Relaxed point defects in Pb3Ru3O10 (Imm2)

Each is one defect in a periodic cell, named by the atoms that it adds and removes. Nearby atoms may have rearranged, and its site needn't be the most stable one. Unless it was free, the lattice is the bulk crystal's, which may come from another functional.

One O vacancy (O79Pb24Ru24, net moment 1 μB), relaxed in r2SCAN:
127
Lattice="0 0 -10.3269 -3.647 -10.9354 15.4904 -21.8839 -21.8702 30.9808" pbc="T T T"
O 0 0 -7.201
O -1.388 -1.416 -5.183
O 0 0 -3.159
O -1.398 -2.252 -2.589
O -3.648 -3.648 -1.99
Ru -1.834 -3.627 -1.286
O -5.039 -5.05 -0.009
O -2.199 -5.087 0.002
O -3.656 -7.28 0.53
Ru -3.658 -5.458 1.28
O -3.645 -3.651 2.007
O -5.12 -8.747 2.572
O -5.053 -5.875 2.594
O -2.163 -5.814 2.578
Ru -5.47 -7.297 3.883
Pb -1.86 -3.67 3.861
O -3.645 -7.297 4.614
O -8.701 -8.724 5.159
O -5.844 -8.724 5.168
O -7.285 -10.936 5.697
Pb -3.689 -9.148 6.428
Pb -3.601 -5.415 6.444
Ru -7.313 -9.123 6.465
O -7.269 -7.296 7.171
O -8.718 -12.371 7.748
O -5.862 -12.375 7.737
O -5.835 -9.49 7.733
O -3.651 -7.284 7.725
O -8.694 -9.52 7.752
O -10.942 -10.935 8.271
Ru -9.129 -10.928 9.033
Ru -5.462 -10.948 9.017
Pb -5.51 -7.258 9.029
O -7.291 -10.939 9.783
O -9.524 -12.351 10.335
O -12.321 -12.329 10.327
O -5.065 -9.518 10.324
O -10.935 -14.588 10.886
Pb -7.297 -12.791 11.53
Pb -7.203 -9.118 11.513
Ru -10.949 -12.74 11.628
Ru -3.636 -9.105 11.589
O -10.942 -10.935 12.376
O -7.067 -10.956 12.729
O -12.4 -16.041 12.912
O -9.51 -16.031 12.929
O -12.339 -13.151 12.929
O -9.45 -13.129 12.887
O -14.584 -14.584 13.512
Ru -9.12 -14.563 14.21
Ru -12.753 -14.543 14.216
Pb -9.096 -10.937 14.195
Pb -5.394 -10.909 14.167
O -10.941 -14.575 14.906
O -15.991 -15.986 15.487
O -13.139 -16.007 15.522
O -5.918 -13.196 15.479
O -8.767 -13.132 15.505
O -10.942 -10.935 15.487
O -14.596 -18.217 16.049
Pb -10.97 -16.52 16.848
Ru -14.599 -16.391 16.795
Pb -10.927 -12.774 16.81
Ru -7.299 -12.753 16.785
O -16.081 -19.677 18.051
O -13.192 -19.655 18.093
O -16.021 -16.774 18.092
O -13.131 -16.765 18.075
O -10.93 -14.834 18.261
O -10.946 -18.222 18.675
Ru -12.778 -18.263 19.379
Ru -16.411 -18.243 19.374
Pb -9.093 -14.631 19.445
Pb -12.778 -14.686 19.454
O -14.59 -18.231 20.07
O -19.613 -19.61 20.643
O -16.764 -19.674 20.668
O -12.391 -16.799 20.685
O -9.54 -16.82 20.65
O -18.246 -21.87 21.188
Ru -18.232 -20.053 21.949
Pb -14.603 -20.032 21.973
Ru -10.932 -16.415 21.958
Pb -14.561 -16.286 22.011
O -19.696 -23.316 23.224
O -16.837 -23.285 23.242
O -19.669 -20.431 23.227
O -16.813 -20.435 23.239
O -14.601 -17.972 23.424
Ru -20.069 -21.858 24.507
Ru -16.402 -21.877 24.524
Pb -16.438 -18.175 24.608
Pb -12.753 -18.12 24.618
O -18.239 -21.866 25.274
O -20.466 -23.287 25.814
O -16.007 -20.454 25.826
O -13.21 -20.477 25.817
O -21.875 -25.525 26.347
Pb -18.328 -23.687 27.004
Pb -18.233 -20.015 27.02
Ru -21.895 -23.701 27.08
Ru -14.582 -20.066 27.119
O -18.463 -21.85 28.22
O -23.368 -26.992 28.396
O -20.478 -26.931 28.411
O -20.411 -24.059 28.389
Ru -20.061 -25.509 29.7
Pb -20.136 -21.896 29.657
Pb -16.435 -21.868 29.685
O -21.886 -25.508 30.431
O -19.687 -24.081 30.986
O -16.83 -24.082 30.976
Pb -21.842 -23.658 32.246
Pb -21.93 -27.39 32.262
Ru -18.217 -23.682 32.282
O -18.262 -25.51 32.988
O -21.88 -25.522 33.543
O -24.133 -30.554 33.555
O -21.883 -29.158 34.155
Pb -20.02 -25.548 34.846
Ru -23.697 -29.178 34.858
O -20.492 -27.756 36.136
O -23.332 -27.719 36.147
Ru -21.873 -27.348 37.424
O -21.886 -29.154 38.151
Pb -23.671 -29.135 40.005
O -24.143 -31.389 41.288
